Relaxed structures: amorphous SiO2/HfO2 with an oxide layer of 75% Te and 25% Al

Each slab has the added oxide between SiO2 below and HfO2 above. Learned potentials melted, quenched and relaxed it. DFT then relaxed only its middle, for up to 12 steps.

A slab (Al2Hf24O111Si24Te6), relaxed in r2SCAN:
167
Lattice="10.5 0 0 0 10.5 0 0 0 30" pbc="T T F"
O 8.882 0.385 5.139
O 0.942 1.291 5.233
O 3.593 0.827 5.367
O 0.524 9.231 5.362
O 6.196 0.616 5.452
O 0.556 6.672 5.594
Si 10.387 0.167 5.719
O 7.774 2.646 5.932
O 2.601 3.229 5.875
Si 7.65 1.052 5.985
Si 2.325 1.642 5.976
O 9.667 4.363 6.091
O 2.803 8.039 6.098
Si 1.197 8.036 6.215
O 5.389 7.23 6.282
Si 4.857 0.524 6.35
O 7.023 5.058 6.355
Si 8.195 3.984 6.712
O 4.294 5.002 6.686
Si 0.125 5.529 6.66
Si 5.708 5.776 6.943
Si 4.173 8.086 6.959
Si 2.924 4.26 7.09
O 4.696 9.592 7.051
O 10.269 0.291 7.33
O 1.544 5.079 7.32
O 7.701 0.554 7.537
O 2.305 1.253 7.579
O 4.858 1.587 7.608
O 9.619 6.216 7.754
O 0.794 8.129 7.812
O 8.791 8.791 8.234
Si 8.999 10.402 8.24
O 8.339 3.732 8.308
Si 3.509 1.893 8.485
O 3.242 3.494 8.495
O 5.988 5.991 8.531
O 3.883 7.493 8.453
Si 9.894 7.629 8.49
Si 5.041 6.93 9.439
O 9.116 0.524 9.731
O 3.641 1.028 9.828
Si 8.406 4.042 9.905
O 6.043 8.055 10.049
O 9.902 7.452 10.098
O 8.104 5.591 10.243
O 9.956 3.825 10.49
O 4.188 6.058 10.478
O 7.13 3.28 10.68
Si 8.964 6.624 11.134
Si 9.043 0.093 11.295
Si 3.568 1.268 11.436
O 4.424 2.715 11.379
O 1.968 4.912 11.517
Si 6.658 8.507 11.488
O 7.575 9.859 11.461
O 10.43 9.796 11.578
O 1.952 1.184 11.701
Si 0.359 4.489 11.728
Si 3.419 5.646 11.823
O 2.501 9.144 11.79
O 7.817 7.429 11.97
O 10.005 5.844 12.113
O 9.074 1.357 12.338
Te 5.921 3.388 12.273
Si 1.358 10.236 12.264
O 5.297 8.513 12.387
O 4.357 0.446 12.549
O 4.665 4.845 12.63
Si 3.664 8.514 12.745
O 3.236 6.931 12.776
O 0.373 3.472 12.974
O 1.112 10.41 13.828
Te 9.945 1.993 13.956
O 6.118 1.704 14.223
O 8.39 3.139 14.164
O 3.503 9.143 14.23
O 3.309 2.271 14.4
Hf 4.511 0.476 14.674
Te 2.796 4.02 14.79
O 0.997 7.773 14.899
Si 7.4 2.168 15.123
Te 9.817 7.057 15.23
O 8.48 0.929 15.274
Te 5.578 7.6 15.303
O 5.855 9.519 15.477
Hf 1.829 9.533 15.75
O 9.025 8.626 15.841
O 1.297 3.972 15.943
O 4.029 4.34 16.131
O 3.35 0.323 16.321
O 0.448 0.274 16.421
O 6.903 2.92 16.402
O 6.71 6.583 16.371
O 4.074 7.444 16.366
O 10.257 6.199 16.814
Hf 9.24 10.266 17.02
Al 0.916 5.021 17.343
O 1.882 8.702 17.53
O 8.349 1.306 17.973
O 4.805 2.084 17.968
Hf 3.754 3.861 18.117
O 2.45 5.736 18.085
O 2.353 2.346 18.2
Al 3.489 0.889 18.29
O 8.218 7.527 18.268
Hf 3.377 7.736 18.301
Hf 6.733 2.651 18.394
Hf 6.99 5.989 18.428
O 8.19 4.32 18.451
O 4.284 9.72 18.514
O 5.573 4.457 18.631
Te 6.194 9.431 18.674
O 0.518 4.232 18.825
O 5.499 7.56 18.869
O 9.578 9.702 19.024
O 6.402 0.74 19.468
Hf 8.567 0.706 19.968
O 0.017 6.648 20.022
Hf 8.993 7.818 20.009
O 2.99 0.891 20.095
O 10.147 1.991 20.07
O 3.132 4.072 20.125
Hf 1.639 2.501 20.172
Hf 9.329 3.97 20.156
O 2.959 7.382 20.206
Hf 1.684 5.674 20.268
O 7.337 9.212 20.318
O 7.64 2.627 20.353
O 7.616 6.116 20.391
O 0.641 4.146 21.188
O 4.992 9.404 21.479
O 4.997 2.425 21.574
O 4.979 5.896 21.593
Hf 3.908 0.606 22.043
O 8.374 0.602 21.997
O 8.431 4.227 22.034
O 8.475 7.815 22.037
O 2.489 2.379 22.117
Hf 3.943 7.711 22.108
Hf 4.059 4.151 22.174
O 2.521 5.876 22.157
O 2.595 9.406 22.209
Hf 6.899 2.418 22.418
Hf 6.898 5.921 22.417
Hf 6.899 9.419 22.421
O 6.009 0.669 23.043
O 6.01 4.169 23.035
O 6.008 7.669 23.044
O 10.484 2.409 23.074
O 10.483 5.914 23.077
O 10.483 9.413 23.085
Hf 9.421 0.667 23.79
Hf 9.422 4.167 23.777
Hf 9.421 7.667 23.786
O 3.061 0.665 23.963
Hf 1.734 2.414 24.01
O 3.063 4.169 23.962
Hf 1.735 5.915 24.012
O 3.065 7.667 23.974
Hf 1.736 9.413 24.016
O 8.207 2.417 24.137
O 8.204 5.911 24.133
O 8.204 9.413 24.143
O 0.696 4.162 24.85
O 0.695 0.667 24.859
O 0.694 7.661 24.857

A slab (Al2Hf24O111Si24Te6), relaxed in r2SCAN:
167
Lattice="10.5 0 0 0 10.5 0 0 0 30" pbc="T T F"
O 8.595 2.858 5.324
O 0.786 3.398 5.5
O 10.207 0.818 5.588
O 5.875 2.416 5.645
O 2.65 5.409 5.662
O 3.262 2.797 5.799
Si 10.053 2.413 5.926
O 3.583 8.041 5.872
O 1.741 9.798 5.864
O 4.184 0.282 6.084
Si 7.246 3.088 6.225
Si 2.167 3.931 6.203
Si 4.482 1.883 6.329
O 9.866 8.601 6.282
O 5.073 6.066 6.436
Si 0.245 10.005 6.398
O 7.181 4.684 6.508
Si 3.532 6.531 6.476
O 7.477 7.368 6.474
Si 3.209 9.513 6.46
Si 6.567 6.095 7.011
Si 8.673 8.107 7.306
O 10.048 2.59 7.536
O 7.49 2.323 7.634
O 2.063 4.099 7.838
O 4.572 2.184 7.918
O 2.935 6.519 7.997
O 0.291 10.341 7.988
O 3.147 9.309 8.062
O 8.343 9.506 8.101
Si 8.811 2.454 8.556
O 6.499 6.269 8.632
O 8.938 7.068 8.575
Si 2.335 5.307 8.908
Si 9.527 10.202 8.998
Si 4.75 1.701 9.446
O 8.57 3.78 9.398
O 9.033 1.161 9.481
Si 7.696 6.807 9.599
Si 3.392 9.558 9.614
O 3.58 0.652 9.815
O 0.947 5.564 9.754
O 6.183 1.237 10.006
O 3.463 4.953 10.008
O 4.673 8.77 10.173
O 7.192 8.158 10.335
O 2.104 9.037 10.408
O 10.028 9.509 10.378
O 4.607 2.899 10.638
O 8.066 5.838 10.811
Si 8.411 4.267 10.925
O 1.802 3.615 11.248
Si 0.752 4.847 11.233
Si 5.832 8.307 11.177
Si 3.411 3.89 11.329
Si 0.878 9.599 11.271
Al 6.18 2.242 11.454
O 9.856 4.125 11.579
O 7.313 3.467 11.746
O 1.201 0.655 11.753
O 5.497 6.918 11.92
O 0.974 5.875 12.418
O 6.103 9.372 12.377
O 4.042 4.835 12.499
O 0.734 8.725 12.605
O 3.326 2.525 12.7
O 3.693 10.342 12.942
O 5.895 1.429 12.953
Si 4.444 6.309 12.983
Al 1.511 7.263 13.189
O 3.241 7.332 13.229
Si 5.288 10.481 13.211
Te 2.265 1.176 13.276
O 8.755 0.918 14.128
Te 9.268 9.691 14.258
O 0.741 2.732 14.419
O 5.207 6.149 14.444
O 5.572 10.168 14.822
O 1.035 7.333 14.927
O 5.874 3.764 15.154
O 0.354 10.003 15.193
Te 7.099 2.346 15.467
Si 5.16 5.128 15.694
O 8.635 3.431 15.773
Te 0.115 3.629 15.838
Te 1.923 8.705 15.828
Te 6.29 8.69 15.802
O 8.082 9.331 15.895
O 3.611 4.844 16.189
O 3.1 7.355 16.77
O 5.944 5.772 16.978
O 0.548 2.418 17.264
O 6.679 2.362 17.304
Si 2.893 5.834 17.295
O 0.94 8.859 17.397
O 5.708 9.441 17.351
O 1.348 5.539 17.68
O 3.638 5.51 18.732
Hf 5.776 5.979 18.95
O 7.052 7.648 19.037
O 9.727 0.512 19.052
O 4.566 0.597 19.124
Hf 6.001 2.054 19.117
O 9.73 7.445 19.134
O 7.127 0.361 19.174
Hf 0.523 2.113 19.245
O 4.596 7.678 19.202
Hf 0.343 9.247 19.2
O 5.356 3.942 19.323
O 10.139 4.056 19.317
Hf 5.846 9.284 19.43
Hf 0.618 5.951 19.514
O 1.639 0.24 19.766
O 1.639 7.839 19.902
O 2.351 2.645 19.979
O 7.434 5.521 20.246
O 7.476 2.434 20.491
Hf 3.655 4.118 20.523
Hf 3.337 0.731 20.65
Hf 8.354 7.473 20.605
Hf 8.464 0.464 20.658
Hf 8.685 4.032 20.72
Hf 3.356 7.338 20.693
O 2.129 5.52 20.794
O 7.236 9.215 21.011
O 9.951 2.189 21.114
O 4.742 5.831 21.136
O 4.297 9.339 21.082
O 9.797 9.271 21.077
O 4.623 2.288 21.157
O 9.806 5.841 21.193
O 3.437 0.533 22.789
O 8.687 0.539 22.783
O 3.433 4.037 22.787
O 8.682 4.039 22.784
O 3.436 7.537 22.79
O 8.685 7.53 22.786
O 0.713 0.532 22.985
O 5.965 0.533 22.976
O 0.711 4.033 22.989
O 5.96 4.033 22.977
O 0.712 7.527 22.988
O 5.962 7.534 22.978
Hf 4.847 2.283 23.268
Hf 10.098 2.283 23.271
Hf 4.846 5.783 23.267
Hf 10.096 5.78 23.276
Hf 4.846 9.284 23.271
Hf 10.1 9.28 23.27
Hf 2.184 0.531 24.374
Hf 7.434 0.533 24.366
Hf 2.185 4.031 24.375
Hf 7.431 4.032 24.368
Hf 2.184 7.529 24.377
Hf 7.431 7.532 24.369
O 3.477 2.282 24.74
O 8.725 2.285 24.739
O 3.48 5.783 24.743
O 8.726 5.782 24.748
O 3.477 9.285 24.746
O 8.726 9.286 24.737
O 1.035 2.281 24.801
O 6.284 2.283 24.794
O 1.037 5.78 24.807
O 6.284 5.783 24.792
O 1.035 9.279 24.799
O 6.285 9.284 24.794

A slab (Al2Hf24O111Si24Te6), relaxed in r2SCAN:
167
Lattice="10.5 0 0 0 10.5 0 0 0 30" pbc="T T F"
O 2.804 2.815 5.5
O 8.186 3.61 5.481
O 5.684 2.677 5.648
O 4.209 0.537 5.711
O 9.304 6.249 5.738
O 0.268 4.088 5.821
O 7.726 0.898 5.865
O 0.856 7.983 5.923
Si 4.201 2.12 6.073
O 6.186 9.282 6.144
Si 7.235 2.443 6.156
Si 9.264 4.665 6.155
O 3.549 8.567 6.231
O 8.827 8.846 6.164
Si 1.425 3.113 6.392
Si 9.853 7.605 6.474
Si 4.667 9.713 6.532
Si 7.643 9.903 6.557
O 0.707 1.694 6.786
Si 2.077 8.446 6.906
O 1.689 9.894 7.511
O 4.124 2.274 7.679
O 8.797 4.752 7.709
O 7.365 2.613 7.778
O 1.978 3.761 7.777
Si 0.971 0.713 8.068
O 2.145 7.383 8.139
O 10.065 7.369 8.1
O 4.688 10.034 8.12
O 7.71 10.076 8.168
Si 2.926 2.761 8.646
Si 7.881 3.848 8.696
O 10.11 0.345 8.831
O 1.993 1.491 9.076
Si 0.854 7.152 9.104
O 6.622 4.516 9.439
Si 8.706 10.277 9.411
O 0.632 5.711 9.735
Si 4.681 9.877 9.743
O 9.04 3.59 9.838
O 3.515 3.553 9.879
O 0.822 8.458 10.089
O 5.894 8.884 10.149
O 8.746 8.865 10.299
O 3.335 9.188 10.4
O 4.99 0.774 10.54
O 8.221 0.811 10.57
Al 10.06 4.714 10.643
O 6.831 6.628 10.918
Si 6.53 5.056 10.969
Si 3.746 3.837 11.436
Si 5.975 7.886 11.412
O 5.093 4.708 11.573
Te 10.093 8.489 11.614
Si 3.118 8.258 11.746
O 7.713 4.488 11.913
O 4.492 7.429 11.869
Si 5.13 1.391 12.05
O 2.493 4.579 12.038
O 1.956 7.128 11.958
O 10.265 10.4 11.962
Si 8.879 0.829 12.061
O 3.915 2.445 12.23
O 0.007 5.251 12.217
O 6.49 2.235 12.28
O 9.092 2.354 12.559
Si 1.508 5.689 12.665
O 6.594 8.553 12.713
Si 7.691 3.181 12.888
O 2.836 9.263 12.991
O 7.959 0.193 13.237
O 4.974 0.263 13.199
O 9.055 8.36 13.55
Si 7.654 9.171 13.721
Si 3.762 10.09 14.049
O 1.688 5.773 14.241
O 7.501 3.609 14.402
O 1.532 2.994 14.585
O 5.479 5.875 14.594
O 2.89 0.776 14.694
Te 1.096 1.278 15.074
O 4.287 9.138 15.237
Te 5.291 4.202 15.262
O 8.941 5.939 15.257
O 7.384 9.016 15.294
Al 1.868 4.502 15.432
O 9.274 2.319 15.826
Hf 8.973 7.797 15.797
Te 3.697 7.367 15.864
O 0.185 8.687 16.029
O 3.524 4.652 16.101
Hf 8.679 4.322 16.225
Te 8.21 0.919 16.589
O 6.35 1.113 16.596
O 0.543 4.585 16.562
O 6.605 4.394 16.72
O 1.445 1.27 16.901
O 5.088 7.362 17.132
O 2.444 7.729 17.212
O 9.02 7.633 17.784
Hf 0.587 8.346 17.974
O 7.989 2.038 18.143
O 8.937 4.946 18.119
O 9.879 10.174 18.399
Hf 0.627 4.677 18.54
O 4.621 10.165 18.45
O 10.377 2.798 18.731
O 5.114 2.987 18.665
Hf 5.709 8.361 18.738
Hf 0.81 1.046 18.81
Hf 6.07 1.153 18.799
O 7.142 9.743 18.823
Te 5.784 4.917 18.938
O 2.398 4.031 19.011
O 0.489 6.615 19.003
O 1.743 9.591 19.142
O 6.893 6.849 19.41
Hf 8.911 6.464 19.689
O 7.218 4.273 19.925
O 2.323 1.395 20.038
Hf 8.744 2.931 19.994
Hf 3.591 2.993 20.106
Hf 3.428 10.074 20.085
Hf 8.689 10.101 20.094
O 7.413 1.3 20.358
O 4.649 8.419 20.409
O 4.756 1.195 20.51
O 9.994 1.154 20.536
O 4.696 4.718 20.536
O 9.892 4.714 20.478
O 9.53 8.286 20.459
O 3.477 2.991 22.177
O 8.728 2.999 22.18
O 3.483 6.497 22.176
O 8.731 6.495 22.182
O 3.481 10.002 22.181
O 8.732 9.995 22.181
O 0.756 2.997 22.377
O 6.006 2.994 22.374
O 0.758 6.495 22.371
O 6.009 6.497 22.378
O 0.758 9.995 22.379
O 6.01 9.996 22.372
Hf 4.891 1.244 22.665
Hf 10.144 1.245 22.665
Hf 4.895 4.745 22.66
Hf 10.142 4.746 22.665
Hf 4.896 8.247 22.662
Hf 10.144 8.245 22.665
Hf 2.229 2.994 23.764
Hf 7.477 2.994 23.765
Hf 2.23 6.494 23.76
Hf 7.481 6.495 23.768
Hf 2.23 9.995 23.766
Hf 7.479 9.995 23.765
O 3.523 1.247 24.14
O 8.771 1.248 24.136
O 3.524 4.744 24.131
O 8.774 4.747 24.14
O 3.524 8.247 24.132
O 8.774 8.245 24.138
O 1.081 1.246 24.192
O 6.33 1.245 24.191
O 1.083 4.748 24.19
O 6.332 4.745 24.189
O 1.083 8.242 24.191
O 6.333 8.249 24.193

A slab (Al2Hf24O111Si24Te6), relaxed in r2SCAN:
167
Lattice="10.5 0 0 0 10.5 0 0 0 30" pbc="T T F"
O 7.322 1.73 5.433
O 6.641 9.567 5.512
O 9.236 10.458 5.541
O 7.495 7.1 5.698
O 0.609 8.67 5.657
O 7.77 4.581 5.75
O 1.306 0.767 5.901
Si 7.697 0.242 5.985
O 10.034 6.24 5.964
O 4.83 7.526 6.1
O 2.22 6.694 6.158
Si 6.352 8.117 6.244
Si 0.179 10.134 6.196
Si 7.357 3.101 6.339
Si 8.454 5.959 6.34
O 3.028 2.708 6.371
O 4.219 4.967 6.46
Si 0.727 7.261 6.458
Si 3.73 6.478 6.725
O 5.844 3.1 6.956
Si 1.938 1.7 7.073
Si 4.263 3.494 7.127
O 8.655 2.882 7.268
O 7.672 0.173 7.619
O 6.643 8.289 7.827
O 0.143 10.117 7.826
O 0.671 2.4 7.874
O 8.443 6.073 7.974
O 0.541 7.594 8.059
O 2.887 0.908 8.159
O 3.634 6.554 8.322
Si 9.725 2.888 8.455
Si 7.491 9.409 8.628
O 3.903 3.24 8.72
Si 0.024 8.908 8.907
O 10.012 4.357 9.09
O 8.926 8.89 9.185
Si 3.695 1.757 9.312
Si 9.057 5.675 9.456
O 5.104 1.063 9.573
O 9.108 1.889 9.631
Si 3.796 6.106 9.869
O 6.59 9.483 9.932
O 5.192 5.291 10.031
O 0.996 9.162 10.136
O 6.958 3.138 10.347
O 2.62 5.033 10.327
O 7.743 5.462 10.369
O 9.774 6.701 10.532
Si 5.809 0.134 10.688
O 3.019 2.216 10.718
O 3.741 7.466 10.741
Si 6.455 4.622 10.766
Si 8.05 2.061 10.879
Si 2.349 3.666 11.135
O 0.8 3.196 11.24
O 7.035 0.909 11.432
O 4.614 9.999 11.538
Si 0.936 9.409 11.734
O 0.579 0.495 11.901
Si 3.906 8.567 11.94
Si 9.339 7.165 12.117
Si 0.186 2.031 12.194
O 9.072 2.27 12.16
O 6.106 4.511 12.325
O 10.275 8.501 12.363
O 2.389 9.045 12.365
O 7.809 7.574 12.468
O 2.899 3.963 12.662
O 9.834 5.999 13.135
O 4.838 7.975 13.069
Al 6.459 7.664 13.617
O 0.852 2.318 13.685
Si 6.375 4.567 13.911
Te 2.752 2.687 14.056
O 7.951 4.137 14.239
O 6.337 6.086 14.383
O 5.375 3.522 14.648
Al 9.263 5.324 14.6
O 6.745 8.63 15.091
O 2.335 3.916 15.364
Te 8.77 2.517 15.567
O 10.033 4.002 15.642
O 4.574 0.481 15.847
O 8.869 6.467 15.861
O 2.115 1.358 16.366
Te 3.013 10.082 16.413
O 7.292 3.053 16.649
Te 6.286 9.866 16.601
Te 5.281 3.238 16.767
Te 7.256 6.82 16.754
O 4.895 5.042 16.886
O 4.726 8.684 16.862
O 9.865 1.888 17.006
Hf 1.363 3.073 16.983
O 7.789 8.55 17.399
O 2.795 3.714 18.21
O 2.975 10.062 18.292
O 8.014 6.279 18.474
O 5.746 10.094 18.611
O 5.608 3.525 18.721
O 3.011 6.916 18.714
O 8.332 0.025 18.826
O 0.379 3.468 18.781
O 5.539 6.902 18.838
O 0.323 10.397 18.836
O 0.062 6.926 18.867
O 8.387 3.391 18.968
Hf 4.239 5.232 18.975
Hf 4.313 8.561 19.077
Hf 9.529 8.791 19.091
Hf 9.48 1.641 19.188
Hf 9.473 5.077 19.315
O 2.773 1.648 20.241
Hf 1.809 3.347 20.326
Hf 1.625 6.93 20.263
Hf 1.733 10.473 20.302
Hf 6.848 10.473 20.314
Hf 6.842 3.287 20.356
Hf 6.883 6.813 20.36
O 8.051 8.502 20.366
O 2.824 5.108 20.467
O 2.797 8.721 20.474
O 8.096 1.63 20.673
O 5.508 5.125 20.717
O 8.098 5.191 20.74
O 5.639 1.612 20.78
O 0.292 1.693 20.768
O 0.331 5.16 20.796
O 0.26 8.665 20.754
O 5.522 8.659 20.77
O 1.439 3.394 22.437
O 6.688 3.399 22.43
O 1.441 6.9 22.436
O 6.689 6.895 22.428
O 1.441 10.396 22.441
O 6.69 10.396 22.43
O 4.159 3.397 22.622
O 9.413 3.398 22.63
O 4.163 6.897 22.63
O 9.412 6.9 22.625
O 4.162 10.399 22.623
O 9.415 10.397 22.631
Hf 0.03 1.648 22.922
Hf 5.278 1.649 22.91
Hf 5.276 5.146 22.912
Hf 0.026 5.15 22.916
Hf 0.031 8.647 22.921
Hf 5.279 8.649 22.91
Hf 2.692 3.395 24.02
Hf 7.939 3.397 24.017
Hf 2.692 6.897 24.021
Hf 7.939 6.896 24.015
Hf 2.697 10.396 24.022
Hf 7.942 10.395 24.016
O 1.398 1.648 24.398
O 3.842 1.647 24.439
O 6.646 1.65 24.384
O 9.087 1.647 24.443
O 3.837 5.143 24.441
O 6.642 5.148 24.387
O 9.085 5.149 24.44
O 1.395 5.151 24.388
O 1.4 8.646 24.396
O 6.647 8.648 24.384
O 9.088 8.645 24.443
O 3.843 8.65 24.439

A slab (Al2Hf24O111Si24Te6), relaxed in r2SCAN:
167
Lattice="10.5 0 0 0 10.5 0 0 0 29" pbc="T T F"
O 9.89 1.242 5.028
O 2.17 0.05 5.068
O 4.675 0.869 5.094
O 7.197 1.579 5.271
O 4.207 8.718 5.43
O 5.341 3.475 5.549
Si 0.76 0.581 5.721
Si 3.661 10.243 5.698
Si 5.706 1.906 5.813
O 4.379 6.017 5.808
O 2.787 3.875 5.91
Si 8.631 1.666 6.021
Si 4.265 4.461 6.263
Si 4.683 7.5 6.42
O 0.191 9.733 6.428
O 1.183 1.843 6.646
O 8.65 3.185 6.61
O 0.354 4.46 6.579
O 6.298 7.531 6.682
Si 1.56 3.396 6.857
O 8.454 5.859 6.985
Si 9.352 4.511 7.214
O 8.646 0.603 7.263
O 3.704 10.429 7.323
O 5.608 1.663 7.43
Si 7.62 7.162 7.569
O 8.622 8.437 7.566
Si 9.533 9.768 7.57
O 3.813 7.754 7.776
O 4.452 4.374 7.887
Si 4.726 0.668 8.354
O 2.054 3.38 8.403
O 9.582 4.357 8.81
O 10.316 9.998 8.945
O 7.023 6.748 9.02
O 5.953 10.446 9.144
Si 3.413 7.558 9.327
O 3.663 1.285 9.389
Si 4.173 4.564 9.484
O 1.888 8.052 9.456
Si 2.393 2.302 9.595
O 3.475 5.997 9.729
O 10.026 6.833 9.834
O 1.086 1.443 9.989
O 5.693 4.615 10.081
Si 9.636 5.259 10.156
O 8.546 0.53 10.278
Si 6.733 5.819 10.322
Si 6.975 0.201 10.402
Si 10.294 0.298 10.435
O 3.329 3.47 10.398
O 4.349 8.395 10.373
Si 0.672 7.829 10.482
O 8.149 5.23 10.822
O 0.238 9.256 11.158
O 6.792 9.294 11.197
O 6.329 1.465 11.251
O 0.167 4.686 11.298
O 6.105 6.784 11.465
Si 5.533 8.304 11.481
O 1.187 6.994 11.772
O 10.328 0.939 12.005
Te 4.993 2.01 12.502
Si 0.55 5.721 12.54
O 2.831 0.02 12.749
Te 9.086 2.061 12.993
O 5.95 3.478 13.036
O 5.098 8.661 12.995
O 9.612 5.993 13.248
Te 1.425 9.677 13.488
Te 8.184 7.203 13.567
O 1.558 5.26 13.702
O 5.597 0.734 13.789
O 2.167 8.058 13.969
O 8.713 0.63 14.184
O 10.486 2.559 14.164
Si 5.455 9.655 14.234
O 7.141 5.919 14.441
O 9.376 8.352 14.499
O 8.019 3.148 14.619
Al 6.549 4.169 14.652
O 6.809 9.21 14.973
Te 2.527 6.117 15.172
O 4.259 9.514 15.316
O 4.766 3.989 15.363
Hf 8.631 9.787 15.791
Hf 9.418 2.331 15.892
O 1.941 4.598 16.223
O 10.267 0.438 16.357
O 1.623 7.198 16.4
O 6.735 4.337 16.537
O 7.743 1.312 16.61
O 2.705 0.658 16.672
O 8.522 7.742 16.738
O 9.546 4.21 16.819
Si 3.83 10.013 16.769
Si 5.147 4.115 16.926
Al 8.027 4.43 17.612
O 3.232 8.835 17.742
O 4.682 5.421 17.777
O 5.116 10.35 17.753
O 5.095 2.722 17.895
Hf 0.981 4.385 17.904
Te 7.134 7.775 17.947
O 10.455 2.369 17.981
O 7.785 9.721 17.962
Hf 1.3 0.832 18.069
O 10.483 6.223 18.186
Hf 6.726 1.158 18.272
Hf 1.488 7.656 18.403
O 0.427 9.464 18.363
O 7.711 5.828 18.605
O 2.261 2.92 18.702
O 7.75 3.075 18.739
O 2.263 5.696 18.927
O 2.817 0.558 19.494
Hf 3.943 2.448 19.632
Hf 4.089 6.092 19.623
Hf 4.083 9.48 19.629
Hf 9.326 9.636 19.634
Hf 9.36 2.432 19.732
O 8.094 7.957 19.656
O 8.104 0.806 19.782
Hf 9.339 6.236 19.753
O 2.805 7.913 19.944
O 10.222 4.313 20.049
O 0.108 0.817 20.131
O 5.329 0.876 20.102
O 5.324 7.782 20.051
O 4.816 4.268 20.214
O 0.038 7.828 20.205
O 9.331 2.548 21.801
O 4.08 2.555 21.805
O 4.073 6.064 21.809
O 9.325 6.058 21.802
O 4.071 9.562 21.806
O 9.321 9.559 21.8
O 1.358 2.556 21.994
O 6.607 2.557 21.993
O 1.351 6.058 22
O 6.599 6.059 22.003
O 1.349 9.559 22
O 6.599 9.557 22.002
Hf 0.236 0.808 22.286
Hf 5.486 0.809 22.289
Hf 0.242 4.304 22.284
Hf 5.491 4.306 22.29
Hf 0.236 7.809 22.286
Hf 5.484 7.81 22.294
Hf 2.824 2.556 23.388
Hf 8.075 2.553 23.384
Hf 2.822 6.058 23.391
Hf 8.074 6.056 23.387
Hf 2.819 9.559 23.39
Hf 8.072 9.557 23.387
O 1.672 0.812 23.815
O 4.115 0.809 23.763
O 6.924 0.81 23.814
O 9.365 0.803 23.759
O 1.678 4.306 23.814
O 4.118 4.307 23.759
O 6.93 4.304 23.814
O 9.369 4.303 23.753
O 1.672 7.809 23.814
O 4.113 7.814 23.766
O 6.925 7.808 23.817
O 9.365 7.808 23.757
